Relaxed structures: K2TaBr6

A uniaxial stress strained K2TaBr6 along [110]. Positive strain is tensile. Indices refer to the conventional cell of the ordered crystal (Fm-3m). The atoms and the rest of the lattice relaxed, so that the only stress is the imposed one.

K2TaBr6 (Fm-3m), -1.2% uniaxial strain along [110], relaxed in r2SCAN (our DFT code):
{"group": "Immm", "cell": {"a": 7.322, "b": 7.412, "c": 10.55}, "sites": [["Br", "4i", 0, 0, 0.2429], ["Br", "8n", 0.2463, 0.2445, 0], ["K", "4j", 0, 0.5, 0.2496], ["Ta", "2a", 0, 0, 0]]}

K2TaBr6 (Fm-3m), -1.2% uniaxial strain along [110], relaxed in PBEsol (VASP):
{"group": "Immm", "cell": {"a": 7.219, "b": 7.31, "c": 10.399}, "sites": [["Br", "4i", 0, 0, 0.2452], ["Br", "8n", 0.2485, 0.2466, 0], ["K", "4j", 0, 0.5, 0.2495], ["Ta", "2a", 0, 0, 0]]}

K2TaBr6 (Fm-3m), -1.2% uniaxial strain along [110], relaxed in HSE06 (our DFT code) (doubtful: the cells may be in different spin or electronic states, so their differences needn't come from the stated change):
{"group": "Immm", "cell": {"a": 7.399, "b": 7.414, "c": 10.861}, "sites": [["Br", "4i", 0, 0, 0.2368], ["Br", "8n", 0.2444, 0.2423, 0], ["K", "4j", 0, 0.5, 0.2477], ["Ta", "2a", 0, 0, 0]]}

K2TaBr6 (Fm-3m), +1.2% uniaxial strain along [110], relaxed in r2SCAN (our DFT code):
{"group": "Immm", "cell": {"a": 7.41, "b": 7.5, "c": 10.411}, "sites": [["Br", "4i", 0, 0, 0.2456], ["Br", "8n", 0.244, 0.242, 0], ["K", "4j", 0, 0.5, 0.2497], ["Ta", "2a", 0, 0, 0]]}

K2TaBr6 (Fm-3m), +1.2% uniaxial strain along [110], relaxed in PBEsol (VASP):
{"group": "Immm", "cell": {"a": 7.304, "b": 7.394, "c": 10.27}, "sites": [["Br", "4i", 0, 0, 0.2477], ["Br", "8n", 0.2463, 0.2442, 0], ["K", "4j", 0, 0.5, 0.2497], ["Ta", "2a", 0, 0, 0]]}

K2TaBr6 (Fm-3m), +2.4% uniaxial strain along [110], relaxed in r2SCAN (our DFT code):
{"group": "Immm", "cell": {"a": 7.41, "b": 7.589, "c": 10.339}, "sites": [["Br", "4i", 0, 0, 0.247], ["Br", "8n", 0.2439, 0.2398, 0], ["K", "4j", 0, 0.5, 0.2496], ["Ta", "2a", 0, 0, 0]]}

K2TaBr6 (Fm-3m), +2.4% uniaxial strain along [110], relaxed in PBEsol (VASP):
{"group": "Immm", "cell": {"a": 7.3, "b": 7.482, "c": 10.203}, "sites": [["Br", "4i", 0, 0, 0.2491], ["Br", "8n", 0.2462, 0.2419, 0], ["K", "4j", 0, 0.5, 0.2496], ["Ta", "2a", 0, 0, 0]]}

K2TaBr6 (Fm-3m), +2.4% uniaxial strain along [110], other dimensions held, relaxed in r2SCAN (our DFT code):
{"group": "Immm", "cell": {"a": 7.411, "b": 7.589, "c": 10.481}, "sites": [["Br", "4i", 0, 0, 0.2442], ["Br", "8n", 0.2439, 0.2398, 0], ["K", "4j", 0, 0.5, 0.25], ["Ta", "2a", 0, 0, 0]]}

K2TaBr6 (Fm-3m), +2.4% uniaxial strain along [110], other dimensions held, relaxed in PBEsol (VASP):
{"group": "Immm", "cell": {"a": 7.307, "b": 7.482, "c": 10.333}, "sites": [["Br", "4i", 0, 0, 0.2465], ["Br", "8n", 0.246, 0.2419, 0], ["K", "4j", 0, 0.5, 0.2497], ["Ta", "2a", 0, 0, 0]]}

K2TaBr6 (Fm-3m), +2.4% uniaxial strain along [110], other dimensions held, relaxed in HSE06 (our DFT code) (doubtful: the cells may be in different spin or electronic states, so their differences needn't come from the stated change):
{"group": "Immm", "cell": {"a": 7.489, "b": 7.669, "c": 10.591}, "sites": [["Br", "4i", 0, 0, 0.242], ["Br", "8n", 0.24, 0.2373, 0], ["K", "4j", 0, 0.5, 0.252], ["Ta", "2a", 0, 0, 0]]}
